Relaxed structures: Sc3CoAl5

One point defect at a time was put into Sc3CoAl5: Al vacancy (6-fold site); Sc-on-Al antisite (6-fold site); Co interstitial. The perfect cell has 36 atoms. Its lattice was held, and the atoms relaxed.

Sc3CoAl5 (Amm2), relaxed in r2SCAN:
{"group": "Amm2", "cell": {"a": 4.242, "b": 11.829, "c": 6.304}, "sites": [["Al", "2a", 0, 0, 0.4979], ["Al", "4e", 0.5, 0.1223, 0.6485], ["Al", "4e", 0.5, 0.1517, 0.0781], ["Co", "2b", 0.5, 0, 0.3311], ["Sc", "2a", 0, 0, 0.0022], ["Sc", "4d", 0, 0.2236, 0.3493]]}

Sc3CoAl5 (Amm2), relaxed in PBEsol:
{"group": "Amm2", "cell": {"a": 4.221, "b": 11.794, "c": 6.262}, "sites": [["Al", "2a", 0, 0, 0.4961], ["Al", "4e", 0.5, 0.123, 0.6484], ["Al", "4e", 0.5, 0.1513, 0.079], ["Co", "2b", 0.5, 0, 0.3315], ["Sc", "2a", 0, 0, 0.0002], ["Sc", "4d", 0, 0.2238, 0.3503]]}

Sc3CoAl5 (Amm2), relaxed in r2SCAN+rVV10:
{"group": "Amm2", "cell": {"a": 4.233, "b": 11.806, "c": 6.292}, "sites": [["Al", "2a", 0, 0, 0.498], ["Al", "4e", 0.5, 0.1223, 0.6487], ["Al", "4e", 0.5, 0.1517, 0.0782], ["Co", "2b", 0.5, 0, 0.331], ["Sc", "2a", 0, 0, 0.0017], ["Sc", "4d", 0, 0.2235, 0.3493]]}

A neutral Al vacancy (6-fold site) in Sc3CoAl5 (Amm2), 36-atom cell, relaxed in r2SCAN:
{"group": "Amm2", "cell": {"a": 11.829, "b": 8.483, "c": 12.609}, "sites": [["Al", "2a", 0, 0, 0.7756], ["Al", "2b", 0.5, 0, 0.5025], ["Al", "2b", 0.5, 0, 0.9981], ["Al", "8f", 0.1206, 0.2409, 0.6728], ["Al", "8f", 0.1442, 0.2447, 0.9593], ["Al", "8f", 0.3465, 0.2478, 0.2096], ["Al", "8f", 0.3756, 0.2476, 0.4231], ["Co", "4d", 0, 0.2332, 0.3277], ["Co", "4e", 0.5, 0.2488, 0.0828], ["Sc", "2a", 0, 0, 0.047], ["Sc", "2a", 0, 0, 0.5176], ["Sc", "2b", 0.5, 0, 0.2512], ["Sc", "2b", 0.5, 0, 0.7492], ["Sc", "4c", 0.184, 0, 0.3144], ["Sc", "4c", 0.2293, 0, 0.8225], ["Sc", "4c", 0.2766, 0, 0.5716], ["Sc", "4c", 0.2777, 0, 0.0716]]}

A neutral Al vacancy (6-fold site) in Sc3CoAl5 (Amm2), 36-atom cell, relaxed in PBEsol:
{"group": "Amm2", "cell": {"a": 11.794, "b": 8.441, "c": 12.524}, "sites": [["Al", "2a", 0, 0, 0.8048], ["Al", "2b", 0.5, 0, 0.5015], ["Al", "2b", 0.5, 0, 0.9964], ["Al", "8f", 0.1223, 0.2324, 0.6729], ["Al", "8f", 0.1398, 0.2393, 0.958], ["Al", "8f", 0.3478, 0.2475, 0.2074], ["Al", "8f", 0.3741, 0.2475, 0.4217], ["Co", "4d", 0, 0.2214, 0.3231], ["Co", "4e", 0.5, 0.2486, 0.0803], ["Sc", "2a", 0, 0, 0.0725], ["Sc", "2a", 0, 0, 0.5185], ["Sc", "2b", 0.5, 0, 0.252], ["Sc", "2b", 0.5, 0, 0.7488], ["Sc", "4c", 0.179, 0, 0.3122], ["Sc", "4c", 0.2345, 0, 0.8195], ["Sc", "4c", 0.2769, 0, 0.5689], ["Sc", "4c", 0.2781, 0, 0.0697]]}

A neutral Al vacancy (6-fold site) in Sc3CoAl5 (Amm2), 36-atom cell, relaxed in r2SCAN+rVV10:
{"group": "Amm2", "cell": {"a": 11.806, "b": 8.466, "c": 12.584}, "sites": [["Al", "2a", 0, 0, 0.777], ["Al", "2b", 0.5, 0, 0.5025], ["Al", "2b", 0.5, 0, 0.9978], ["Al", "8f", 0.1206, 0.2406, 0.6727], ["Al", "8f", 0.144, 0.2444, 0.9592], ["Al", "8f", 0.3466, 0.2477, 0.2095], ["Al", "8f", 0.3755, 0.2474, 0.4229], ["Co", "4d", 0, 0.2318, 0.3275], ["Co", "4e", 0.5, 0.2487, 0.0827], ["Sc", "2a", 0, 0, 0.0482], ["Sc", "2a", 0, 0, 0.5178], ["Sc", "2b", 0.5, 0, 0.2516], ["Sc", "2b", 0.5, 0, 0.7494], ["Sc", "4c", 0.1839, 0, 0.3144], ["Sc", "4c", 0.2296, 0, 0.8224], ["Sc", "4c", 0.2767, 0, 0.5715], ["Sc", "4c", 0.2778, 0, 0.0715]]}

A neutral Sc-on-Al antisite (6-fold site) in Sc3CoAl5 (Amm2), 36-atom cell, relaxed in r2SCAN:
{"group": "Amm2", "cell": {"a": 11.829, "b": 8.483, "c": 12.609}, "sites": [["Al", "2a", 0, 0, 0.7476], ["Al", "2b", 0.5, 0, 0.0024], ["Al", "2b", 0.5, 0, 0.4972], ["Al", "8f", 0.1251, 0.2447, 0.674], ["Al", "8f", 0.1525, 0.2458, 0.4598], ["Al", "8f", 0.35, 0.2489, 0.7103], ["Al", "8f", 0.378, 0.2484, 0.9255], ["Co", "4d", 0, 0.2409, 0.8364], ["Co", "4e", 0.5, 0.2487, 0.5831], ["Sc", "2a", 0, 0, 0.2585], ["Sc", "2a", 0, 0, 0.5109], ["Sc", "2a", 0, 0, 0.9975], ["Sc", "2b", 0.5, 0, 0.2472], ["Sc", "2b", 0.5, 0, 0.7487], ["Sc", "4c", 0.2234, 0, 0.8255], ["Sc", "4c", 0.2343, 0, 0.3256], ["Sc", "4c", 0.2749, 0, 0.0766], ["Sc", "4c", 0.2788, 0, 0.5754]]}

A neutral Sc-on-Al antisite (6-fold site) in Sc3CoAl5 (Amm2), 36-atom cell, relaxed in PBEsol:
{"group": "Amm2", "cell": {"a": 11.794, "b": 8.441, "c": 12.524}, "sites": [["Al", "2a", 0, 0, 0.7478], ["Al", "2b", 0.5, 0, 0.0033], ["Al", "2b", 0.5, 0, 0.4984], ["Al", "8f", 0.1256, 0.2451, 0.6742], ["Al", "8f", 0.1525, 0.246, 0.4598], ["Al", "8f", 0.3502, 0.2489, 0.7101], ["Al", "8f", 0.3774, 0.2483, 0.9256], ["Co", "4d", 0, 0.2422, 0.8363], ["Co", "4e", 0.5, 0.2486, 0.5832], ["Sc", "2a", 0, 0, 0.2573], ["Sc", "2a", 0, 0, 0.51], ["Sc", "2a", 0, 0, 0.9974], ["Sc", "2b", 0.5, 0, 0.2484], ["Sc", "2b", 0.5, 0, 0.7496], ["Sc", "4c", 0.2236, 0, 0.8251], ["Sc", "4c", 0.2338, 0, 0.3253], ["Sc", "4c", 0.2745, 0, 0.0764], ["Sc", "4c", 0.2784, 0, 0.5751]]}

A neutral Sc-on-Al antisite (6-fold site) in Sc3CoAl5 (Amm2), 36-atom cell, relaxed in r2SCAN+rVV10:
{"group": "Amm2", "cell": {"a": 11.806, "b": 8.466, "c": 12.584}, "sites": [["Al", "2a", 0, 0, 0.7475], ["Al", "2b", 0.5, 0, 0.0023], ["Al", "2b", 0.5, 0, 0.4971], ["Al", "8f", 0.125, 0.2448, 0.6739], ["Al", "8f", 0.1525, 0.2459, 0.4598], ["Al", "8f", 0.35, 0.2489, 0.7103], ["Al", "8f", 0.378, 0.2484, 0.9254], ["Co", "4d", 0, 0.241, 0.8365], ["Co", "4e", 0.5, 0.2487, 0.5832], ["Sc", "2a", 0, 0, 0.2587], ["Sc", "2a", 0, 0, 0.511], ["Sc", "2a", 0, 0, 0.9981], ["Sc", "2b", 0.5, 0, 0.2475], ["Sc", "2b", 0.5, 0, 0.749], ["Sc", "4c", 0.2233, 0, 0.8254], ["Sc", "4c", 0.234, 0, 0.3255], ["Sc", "4c", 0.275, 0, 0.0766], ["Sc", "4c", 0.2788, 0, 0.5754]]}

A neutral Co interstitial in Sc3CoAl5 (Amm2), 36-atom cell, relaxed in r2SCAN:
{"group": "Amm2", "cell": {"a": 11.829, "b": 8.483, "c": 12.609}, "sites": [["Al", "4c", 0.1201, 0, 0.9271], ["Al", "4c", 0.1223, 0, 0.4271], ["Al", "4c", 0.1404, 0, 0.7137], ["Al", "4c", 0.1532, 0, 0.2087], ["Al", "4c", 0.3418, 0, 0.9558], ["Al", "4c", 0.3447, 0, 0.462], ["Al", "4c", 0.3524, 0, 0.6967], ["Al", "4c", 0.3776, 0, 0.1746], ["Al", "4d", 0, 0.25, 0.0038], ["Al", "4e", 0.5, 0.2445, 0.7309], ["Co", "2a", 0, 0, 0.0856], ["Co", "2a", 0, 0, 0.5829], ["Co", "2b", 0.5, 0, 0.3373], ["Co", "2b", 0.5, 0, 0.5818], ["Co", "2b", 0.5, 0, 0.8273], ["Sc", "4d", 0, 0.2408, 0.2524], ["Sc", "4e", 0.5, 0.2415, 0.9779], ["Sc", "8f", 0.2252, 0.2484, 0.5766], ["Sc", "8f", 0.2729, 0.2434, 0.3259]]}

A neutral Co interstitial in Sc3CoAl5 (Amm2), 36-atom cell, relaxed in PBEsol:
{"group": "Amm2", "cell": {"a": 11.794, "b": 8.441, "c": 12.524}, "sites": [["Al", "4c", 0.1209, 0, 0.9275], ["Al", "4c", 0.1228, 0, 0.4269], ["Al", "4c", 0.1397, 0, 0.7136], ["Al", "4c", 0.1531, 0, 0.2082], ["Al", "4c", 0.3424, 0, 0.9559], ["Al", "4c", 0.3449, 0, 0.4614], ["Al", "4c", 0.3517, 0, 0.6971], ["Al", "4c", 0.3768, 0, 0.1745], ["Al", "4d", 0, 0.2498, 0.0043], ["Al", "4e", 0.5, 0.2444, 0.731], ["Co", "2a", 0, 0, 0.0856], ["Co", "2a", 0, 0, 0.5824], ["Co", "2b", 0.5, 0, 0.3359], ["Co", "2b", 0.5, 0, 0.5818], ["Co", "2b", 0.5, 0, 0.8281], ["Sc", "4d", 0, 0.2403, 0.2532], ["Sc", "4e", 0.5, 0.2423, 0.978], ["Sc", "8f", 0.2253, 0.248, 0.5764], ["Sc", "8f", 0.2724, 0.2435, 0.3257]]}

A neutral Co interstitial in Sc3CoAl5 (Amm2), 36-atom cell, relaxed in r2SCAN+rVV10:
{"group": "Amm2", "cell": {"a": 11.806, "b": 8.466, "c": 12.584}, "sites": [["Al", "4c", 0.1201, 0, 0.927], ["Al", "4c", 0.1223, 0, 0.4269], ["Al", "4c", 0.1403, 0, 0.7137], ["Al", "4c", 0.1533, 0, 0.2086], ["Al", "4c", 0.3418, 0, 0.9557], ["Al", "4c", 0.3446, 0, 0.462], ["Al", "4c", 0.3522, 0, 0.6968], ["Al", "4c", 0.3777, 0, 0.1744], ["Al", "4d", 0, 0.25, 0.0037], ["Al", "4e", 0.5, 0.2445, 0.7307], ["Co", "2a", 0, 0, 0.0857], ["Co", "2a", 0, 0, 0.5829], ["Co", "2b", 0.5, 0, 0.3374], ["Co", "2b", 0.5, 0, 0.5818], ["Co", "2b", 0.5, 0, 0.8273], ["Sc", "4d", 0, 0.2406, 0.2528], ["Sc", "4e", 0.5, 0.2414, 0.978], ["Sc", "8f", 0.2251, 0.2483, 0.5766], ["Sc", "8f", 0.273, 0.2434, 0.3259]]}
